Relaxed crystal structures

LiU3Sb5 (P63/mcm), relaxed in r2SCAN+rVV10:
{"group": "P6_3/mcm", "cell": {"a": 9.26, "c": 6.092}, "sites": [["U", "6g", 0.3861, 0, 0.25], ["Li", "2b", 0, 0, 0], ["Sb", "4d", "1/3", "2/3", 0], ["Sb", "6g", 0.7344, 0, 0.25]]}

U3CuSb5 (P63/mcm), relaxed in r2SCAN+rVV10:
{"group": "P6_3/mcm", "cell": {"a": 9.198, "c": 6.07}, "sites": [["U", "6g", 0.3839, 0, 0.25], ["Cu", "2b", 0, 0, 0], ["Sb", "4d", "1/3", "2/3", 0], ["Sb", "6g", 0.7413, 0, 0.25]]}

LiPa3Sb5 (P63/mcm), no spin, relaxed in r2SCAN+rVV10:
{"group": "P6_3/mcm", "cell": {"a": 9.166, "c": 6.109}, "sites": [["Pa", "6g", 0.3817, 0, 0.25], ["Li", "2b", 0, 0, 0], ["Sb", "4d", "1/3", "2/3", 0], ["Sb", "6g", 0.7335, 0, 0.25]]}

LiNp3Sb5 (P63/mcm), relaxed in r2SCAN+rVV10:
{"group": "P6_3/mcm", "cell": {"a": 9.287, "c": 6.095}, "sites": [["Np", "6g", 0.3853, 0, 0.25], ["Li", "2b", 0, 0, 0], ["Sb", "4d", "1/3", "2/3", 0], ["Sb", "6g", 0.7346, 0, 0.25]]}

LiUSb2 (P4/nmm), relaxed in r2SCAN+rVV10:
{"group": "P4/nmm", "origin": 2, "cell": {"a": 4.301, "c": 10.698}, "sites": [["U", "2c", 0.25, 0.25, 0.2304], ["Li", "2b", 0.75, 0.25, 0.5], ["Sb", "2a", 0.75, 0.25, 0], ["Sb", "2c", 0.25, 0.25, 0.6666]]}

U3TiSb5 (P63/mcm), relaxed in PBEsol:
{"group": "P6_3/mcm", "cell": {"a": 8.997, "c": 6.016}, "sites": [["U", "6g", 0.3892, 0, 0.25], ["Ti", "2b", 0, 0, 0], ["Sb", "4d", "1/3", "2/3", 0], ["Sb", "6g", 0.7373, 0, 0.25]]}
